Relaxed structures: InAs0.3125P0.6875/In0.9375Ga0.0625P on InP(001)

Each layer is strained to the substrate's lattice, and an alloy is one quasirandom cell.

A superlattice of the two layers (As9GaIn47P39), relaxed in r2SCAN:
96
Lattice="8.3226 0 0 0 8.3226 0 0 0 35.5282" pbc="T T T"
In 4.191 0.004 0.712
In 8.291 0.014 0.729
In 0.003 4.145 0.775
In 4.158 4.155 0.759
As 2.088 0.012 2.247
P 6.233 0.014 2.217
P 2.089 4.146 2.246
P 6.234 4.147 2.237
In 6.201 2.071 3.721
In 2.083 6.199 3.737
In 6.239 6.251 3.674
In 2.125 2.121 3.782
P 4.183 2.075 5.274
As 8.305 2.074 5.268
As 4.181 6.248 5.271
As 8.302 6.249 5.267
In 4.165 0.04 6.809
In 8.322 0.001 6.847
In 4.212 4.121 6.776
In 8.272 4.16 6.813
P 2.091 0.006 8.303
P 6.234 0.006 8.305
As 2.09 4.157 8.3
P 6.232 4.156 8.309
In 2.081 2.041 9.823
In 6.242 2.084 9.777
In 6.237 6.239 9.768
In 2.086 6.283 9.815
P 4.177 2.081 11.263
P 8.307 2.081 11.262
P 4.177 6.241 11.262
P 8.307 6.241 11.264
In 4.211 -0.001 12.715
In 8.271 0.006 12.724
In 4.164 4.161 12.733
In 8.32 4.155 12.743
As 2.085 0.01 14.221
P 6.235 0.01 14.241
P 2.087 4.149 14.21
P 6.236 4.152 14.216
In 6.199 2.088 15.717
In 2.081 6.196 15.708
In 6.24 6.235 15.678
In 2.127 2.124 15.75
As 8.316 2.09 17.245
P 4.171 2.091 17.254
As 4.168 6.233 17.259
As 8.315 6.233 17.258
In 0.003 0.008 18.806
In 4.158 0.044 18.769
In 4.168 4.12 18.788
In 8.316 4.154 18.824
P 2.091 0.021 20.265
P 6.232 0.014 20.251
P 2.091 4.141 20.27
P 6.232 4.148 20.273
In 6.241 2.076 21.742
In 2.09 6.243 21.707
In 6.232 6.247 21.706
In 2.082 2.08 21.772
P 4.181 2.08 23.23
P 8.303 2.08 23.226
P 4.163 6.244 23.176
P 8.321 6.244 23.158
In 4.185 4.186 24.665
In 8.299 4.189 24.658
In 4.184 8.299 24.667
In 8.299 8.296 24.66
P 2.079 4.164 26.084
P 2.079 8.32 26.084
P 6.244 4.267 26.176
P 6.244 8.218 26.176
In 2.08 2.08 27.533
In 6.242 2.08 27.533
In 2.08 6.243 27.536
Ga 6.242 6.243 27.537
P 4.264 6.244 28.894
P 8.22 6.244 28.894
P 0 2.079 28.986
P 4.161 2.079 28.987
In 4.18 4.187 30.403
In 8.304 4.186 30.401
In 4.184 8.298 30.412
In 8.3 8.298 30.41
P 2.079 4.185 31.85
P 6.243 4.167 31.882
P 2.079 8.298 31.856
P 6.243 8.316 31.904
In 2.08 2.083 33.304
In 6.242 2.091 33.339
In 2.075 6.239 33.352
In 6.247 6.23 33.358
P 0.007 2.093 34.792
P 4.154 2.093 34.788
P -0.001 6.229 34.832
P 4.162 6.228 34.81
